Relaxed surfaces of Ti2GaN (P63/mmc)

Miller indices refer to the conventional cell with roughly a = 3.0 Å, c = 13.3 Å. A slab's termination, or an adsorbate's site, needn't be the most stable one. Unless it was free, the lattice is the bulk crystal's, which may come from another functional.

A (10-10) slab with Cl added as an adsorbate (ClGa24N24Ti48), relaxed in r2SCAN with the first 48 atoms held:
97
Lattice="8.9937 0 0 0 13.253 0 0 0 25.9505" pbc="T T F"
Ga 1.499 3.313 6.299
Ga 4.497 3.313 6.299
Ga 7.495 3.313 6.299
Ti 0 1.149 7.12
Ti 2.998 1.149 7.12
Ti 5.996 1.149 7.12
Ti 0 5.478 7.12
Ti 2.998 5.478 7.12
Ti 5.996 5.478 7.12
N 1.499 6.686 7.768
N 4.497 6.686 7.768
N 7.495 6.686 7.768
N 1.499 13.193 7.768
N 4.497 13.193 7.768
N 7.495 13.193 7.768
Ti 0 7.736 8.704
Ti 2.998 7.736 8.704
Ti 5.996 7.736 8.704
Ti 0 12.143 8.704
Ti 2.998 12.143 8.704
Ti 5.996 12.143 8.704
Ga 0 3.313 8.757
Ga 2.998 3.313 8.757
Ga 5.996 3.313 8.757
Ga 1.499 9.94 9.507
Ga 4.497 9.94 9.507
Ga 7.495 9.94 9.507
Ti 1.499 1.166 9.581
Ti 4.497 1.166 9.581
Ti 7.495 1.166 9.581
Ti 1.499 5.46 9.581
Ti 4.497 5.46 9.581
Ti 7.495 5.46 9.581
N 0 6.637 10.43
N 2.998 6.637 10.43
N 5.996 6.637 10.43
N 0 13.243 10.43
N 2.998 13.243 10.43
N 5.996 13.243 10.43
Ga 1.499 3.313 11.334
Ga 4.497 3.313 11.334
Ga 7.495 3.313 11.334
Ti 1.499 7.774 11.308
Ti 4.497 7.774 11.308
Ti 7.495 7.774 11.308
Ti 1.499 12.106 11.308
Ti 4.497 12.106 11.308
Ti 7.495 12.106 11.308
Ti 0 1.142 12.145
Ti 2.997 1.147 12.141
Ti 5.997 1.147 12.141
Ti 0 5.477 12.133
Ti 3.002 5.481 12.141
Ti 5.991 5.481 12.141
Ga 0 9.94 12.094
Ga 3 9.938 12.107
Ga 5.994 9.938 12.107
N 1.495 0.009 13.022
N 4.497 0.011 13.02
N 7.499 0.009 13.022
N 1.497 6.626 13.022
N 4.497 6.614 13.028
N 7.497 6.626 13.022
Ga 0 3.315 13.922
Ga 3.003 3.314 13.93
Ga 5.99 3.314 13.93
Ti 0 7.799 13.87
Ti 3.005 7.786 13.881
Ti 5.989 7.786 13.881
Ti 0 12.058 13.899
Ti 2.996 12.089 13.871
Ti 5.997 12.089 13.871
Ti 1.494 1.13 14.738
Ti 4.497 1.12 14.738
Ti 7.5 1.13 14.738
Ti 1.505 5.506 14.718
Ti 7.489 5.506 14.718
Ga 1.546 9.905 14.686
Ga 4.497 9.944 14.69
Ga 7.448 9.905 14.686
Ti 4.497 5.511 14.758
N 0 6.543 15.571
N 0 0.094 15.684
N 3.007 0.083 15.667
N 5.987 0.083 15.667
N 2.988 6.571 15.684
N 6.006 6.571 15.684
Ti 4.497 7.782 16.327
Ti 1.515 12.149 16.316
Ti 4.497 12.112 16.324
Ti 7.478 12.149 16.316
Ti 1.459 7.671 16.469
Ti 7.534 7.671 16.469
Ga 0 10.049 16.899
Ga 3 9.936 17.138
Ga 5.994 9.936 17.138
Cl 0 7.235 18.433

A (10-10) slab with Cl added as an adsorbate (ClGa24N24Ti48), relaxed in r2SCAN with the first 48 atoms held:
97
Lattice="8.9937 0 0 0 13.253 0 0 0 25.9505" pbc="T T F"
Ga 1.499 3.313 6.299
Ga 4.497 3.313 6.299
Ga 7.495 3.313 6.299
Ti 0 1.149 7.12
Ti 2.998 1.149 7.12
Ti 5.996 1.149 7.12
Ti 0 5.478 7.12
Ti 2.998 5.478 7.12
Ti 5.996 5.478 7.12
N 1.499 6.686 7.768
N 4.497 6.686 7.768
N 7.495 6.686 7.768
N 1.499 13.193 7.768
N 4.497 13.193 7.768
N 7.495 13.193 7.768
Ti 0 7.736 8.704
Ti 2.998 7.736 8.704
Ti 5.996 7.736 8.704
Ti 0 12.143 8.704
Ti 2.998 12.143 8.704
Ti 5.996 12.143 8.704
Ga 0 3.313 8.757
Ga 2.998 3.313 8.757
Ga 5.996 3.313 8.757
Ga 1.499 9.94 9.507
Ga 4.497 9.94 9.507
Ga 7.495 9.94 9.507
Ti 1.499 1.166 9.581
Ti 4.497 1.166 9.581
Ti 7.495 1.166 9.581
Ti 1.499 5.46 9.581
Ti 4.497 5.46 9.581
Ti 7.495 5.46 9.581
N 0 6.637 10.43
N 2.998 6.637 10.43
N 5.996 6.637 10.43
N 0 13.243 10.43
N 2.998 13.243 10.43
N 5.996 13.243 10.43
Ga 1.499 3.313 11.334
Ga 4.497 3.313 11.334
Ga 7.495 3.313 11.334
Ti 1.499 7.774 11.308
Ti 4.497 7.774 11.308
Ti 7.495 7.774 11.308
Ti 1.499 12.106 11.308
Ti 4.497 12.106 11.308
Ti 7.495 12.106 11.308
Ti 0.001 1.146 12.145
Ti 2.997 1.146 12.145
Ti 5.996 1.147 12.143
Ti 0 5.482 12.143
Ti 2.998 5.482 12.143
Ti 5.996 5.479 12.14
Ga 0.001 9.94 12.099
Ga 2.997 9.94 12.099
Ga 5.996 9.94 12.105
N 1.499 0.01 13.023
N 4.493 0.008 13.021
N 7.499 0.008 13.021
N 1.499 6.63 13.031
N 4.492 6.619 13.02
N 7.5 6.619 13.02
Ga 0.005 3.317 13.94
Ga 2.992 3.317 13.94
Ga 5.996 3.314 13.932
Ti 3.001 7.799 13.877
Ti 5.996 7.786 13.855
Ti 8.991 7.799 13.877
Ti 0.006 12.069 13.881
Ti 2.992 12.069 13.881
Ti 5.996 12.089 13.868
Ti 1.499 1.125 14.745
Ti 4.493 1.119 14.739
Ti 7.499 1.119 14.739
Ti 1.499 5.523 14.739
Ti 4.498 5.515 14.74
Ti 7.493 5.515 14.74
Ga 1.499 9.889 14.726
Ga 4.52 9.937 14.684
Ga 7.472 9.937 14.684
N 3 6.587 15.641
N 8.991 6.587 15.641
N 3.001 0.075 15.675
N 5.996 0.071 15.665
N 8.991 0.075 15.675
N 5.996 6.561 15.679
Ti 4.506 7.77 16.33
Ti 7.486 7.77 16.33
Ti 1.499 12.136 16.322
Ti 4.504 12.12 16.322
Ti 7.487 12.12 16.322
Ti 1.499 7.627 16.596
Ga 5.996 9.948 17.149
Ga 3.012 9.959 17.068
Ga 8.979 9.959 17.068
Cl 1.499 6.742 18.676
